Relaxed surfaces of Sr2AlSbO6 (Fm-3m)

Miller indices refer to the conventional cell with roughly a = 7.8 Å. A slab's termination, or an adsorbate's site, needn't be the most stable one. Unless it was free, the lattice is the bulk crystal's, which may come from another functional.

A (100) slab (3 Al, 18 O, 3 Sb and 6 Sr atoms), relaxed in r2SCAN with the first 10 atoms held:
30
Lattice="5.4951 0 0 0 5.4951 0 0 0 25.1421" pbc="T T F"
O 0 0 11.642
Sr 2.748 0 11.614
Sr 0 2.748 11.614
O 2.748 2.748 11.586
Al 0 0 13.556
O 1.354 1.354 13.556
O 4.141 1.354 13.556
Sb 2.748 2.748 13.556
O 1.354 4.141 13.556
O 4.141 4.141 13.556
O 0 0 7.68
O 2.748 2.748 7.721
Sr 2.748 0 7.859
Sr 0 2.748 7.859
Al 2.748 2.748 9.587
Sb 0 0 9.666
O 1.392 1.392 9.671
O 4.103 1.392 9.671
O 1.392 4.103 9.671
O 4.103 4.103 9.671
O 0 0 15.469
O 2.748 2.748 15.529
Sr 2.748 0 15.56
Sr 0 2.748 15.56
Al 2.748 2.748 17.342
Sb 0 0 17.409
O 1.393 1.393 17.443
O 4.102 1.393 17.443
O 1.393 4.102 17.443
O 4.102 4.102 17.443

A (210) slab (6 Al, 36 O, 6 Sb and 12 Sr atoms), relaxed in r2SCAN:
60
Lattice="7.7713 0 0 -3.8857 8.6886 0 0 0 25.8513" pbc="T T F"
O 0.041 1.696 7.703
Sr 1.83 6.252 7.927
O 2.184 3.586 8.228
O 5.623 3.218 8.544
Sb -0.053 3.324 8.582
O 3.722 7.658 8.56
O 0.203 7.92 8.746
Al 3.868 3.523 8.908
Sr 1.941 0.492 8.952
O -0.053 5.161 8.981
Sr 5.869 0.773 9.414
O 3.899 5.054 9.727
O 3.661 2.265 10.144
Sb 3.924 6.932 10.333
O -1.883 7.023 10.349
O 0.079 2.754 10.422
O 1.91 6.773 10.437
Al -0.011 7.076 10.352
O -0.031 0.088 11.073
Sr -1.906 4.381 11.24
Sr 1.905 4.341 11.263
O 0.063 8.553 11.46
O 5.838 1.826 11.933
O -0.076 5.878 11.901
Al 0.004 1.699 12.044
Sb 3.865 1.711 12.053
O 1.902 1.703 12.192
O 4.008 6.209 12.173
O 3.882 3.568 12.746
Sr 1.98 7.786 12.935
Sr -1.98 7.854 12.916
O 0.003 3.382 13.105
O -0.122 0.742 13.678
O 1.983 5.248 13.66
Sb 0.021 5.24 13.798
Al 3.882 5.252 13.808
O -1.952 5.125 13.918
O 3.962 1.073 13.95
O -0.063 7.086 14.392
Sr 1.981 2.61 14.589
Sr 5.792 2.569 14.612
O 3.917 6.863 14.778
O 1.976 0.178 15.414
O 3.807 4.197 15.43
Sb 7.733 0.019 15.518
Al 0.011 8.564 15.499
O 1.883 8.617 15.502
O 0.225 4.686 15.707
O -0.013 1.897 16.124
Sr -1.984 6.178 16.438
O 3.938 1.79 16.87
Al 0.018 3.428 16.944
Sr 1.945 6.459 16.9
O -0.203 7.719 17.105
Sb 3.939 3.627 17.269
O 6.034 3.732 17.307
O 4.049 7.981 17.291
O 1.701 3.365 17.623
Sr 2.056 0.699 17.924
O 3.845 5.255 18.149

A (311) slab (10 Al, 60 O, 10 Sb and 20 Sr atoms), relaxed in r2SCAN with the first 38 atoms held:
100
Lattice="5.4951 0 0 0 18.2253 0 0 0 27.1157" pbc="T T F"
O 1.354 1.225 11.792
O 4.141 1.225 11.792
O 0 5.787 11.826
Sr 2.748 5.799 11.8
O 1.394 10.337 11.792
O 4.102 10.337 11.792
Sr 0 14.912 11.8
O 2.748 14.9 11.826
Sb 2.748 2.485 12.386
Sb 0 11.598 12.386
O 2.748 8.296 12.947
O 0 17.409 12.947
O 1.354 3.746 12.98
O 4.141 3.746 12.98
Sr 0 8.284 12.972
O 1.394 12.858 12.98
O 4.102 12.858 12.98
Sr 2.748 17.397 12.972
Al 0 4.971 13.558
Al 2.748 14.083 13.558
Sr 0 1.657 14.144
O 1.354 6.195 14.135
O 4.141 6.195 14.135
Sr 2.748 10.77 14.144
O 1.394 15.308 14.135
O 4.102 15.308 14.135
O 2.748 1.645 14.169
O 0 10.758 14.169
Sb 2.748 7.456 14.729
Sb 0 16.568 14.729
Sr 2.748 4.142 15.315
O 0 4.154 15.29
O 1.354 8.716 15.324
O 4.141 8.716 15.324
Sr 0 13.255 15.315
O 2.748 13.267 15.29
O 1.394 17.829 15.324
O 4.102 17.829 15.324
Sb 0 2.075 7.521
O 0.775 12.058 8.083
O 4.72 12.058 8.083
O 0 7.67 8.327
O 2.748 16.78 8.349
O 1.464 2.991 8.355
O 4.031 2.991 8.355
Sr 0 16.588 8.423
Sr 2.748 7.632 8.492
O 0 0.749 8.998
Al 2.748 4.133 9.049
Al 0 13.335 9.096
Sr 0 9.97 9.343
O 1.46 5.405 9.419
O 4.035 5.405 9.419
O 1.308 14.534 9.382
O 4.188 14.534 9.382
Sr 2.748 0.827 9.489
O 2.748 9.834 9.489
Sb 0 6.646 9.976
Sb 2.748 15.745 9.997
Sr 2.748 12.149 10.343
O 2.748 3.319 10.647
Sr 0 3.421 10.646
O 0 12.467 10.641
O 1.324 17.03 10.644
O 4.172 17.03 10.644
O 1.402 7.828 10.712
O 4.093 7.828 10.712
Al 2.748 9.1 11.173
Al 0 18.181 11.326
Al 0 9.986 15.789
Al 2.748 0.841 15.943
O 1.402 2.113 16.404
O 4.093 2.113 16.404
Sr 0 6.52 16.47
O 2.748 6.622 16.469
O 1.324 11.136 16.472
O 4.172 11.136 16.472
O 0 15.699 16.474
Sr 2.748 16.017 16.773
Sb 0 3.295 17.139
Sb 2.748 12.421 17.118
O 2.748 0.107 17.627
Sr 2.748 9.114 17.627
O 1.46 4.536 17.697
O 4.035 4.536 17.697
O 1.308 13.633 17.734
O 4.188 13.633 17.734
Sr 0 18.196 17.773
Al 0 14.831 18.019
Al 2.748 5.808 18.067
O 0 9.192 18.117
Sr 2.748 2.309 18.624
Sr 0 11.578 18.692
O 0 2.271 18.788
O 1.464 6.95 18.76
O 4.031 6.95 18.76
O 2.748 11.386 18.766
O 0.775 16.109 19.033
O 4.72 16.109 19.033
Sb 0 7.866 19.594

A (110) slab (4 Al, 24 O, 4 Sb and 8 Sr atoms), relaxed in r2SCAN:
40
Lattice="5.4951 0 0 0 7.7713 0 0 0 26.4299" pbc="T T F"
O 4.156 7.757 7.714
O 1.208 7.759 7.83
Sr 5.441 1.72 8.853
O 2.748 2.188 8.946
Sr 5.442 6.033 8.871
Sb 2.728 7.764 8.905
O 2.746 5.57 8.97
Al 2.613 3.875 9.461
O 0.962 3.868 10.109
O 4.143 0 10.39
O 1.442 7.769 10.541
O 3.814 3.87 10.733
O 5.491 1.907 11.828
Sb 5.448 3.878 11.81
O 5.49 5.85 11.802
Al 5.465 7.765 11.782
Sr 2.726 1.82 11.855
Sr 2.727 5.933 11.852
O 1.509 3.886 13.039
O 4.023 7.756 13.039
O 4.234 3.886 13.362
O 1.253 7.757 13.361
Sr 0.035 2.051 14.546
Sr 0.035 5.709 14.549
O 2.766 1.965 14.572
Al 2.792 3.878 14.618
O 2.767 5.793 14.598
Sb 2.81 7.765 14.59
O 4.443 0.001 15.667
O 1.32 3.873 15.86
O 4.115 3.871 16.01
O 1.8 0.003 16.291
Al 0.149 7.768 16.939
O 0.016 6.073 17.431
O 0.014 1.683 17.454
Sr 2.816 2.151 17.547
Sb 0.034 3.879 17.495
Sr 2.815 5.609 17.529
O 1.554 3.884 18.57
O 4.101 3.886 18.686
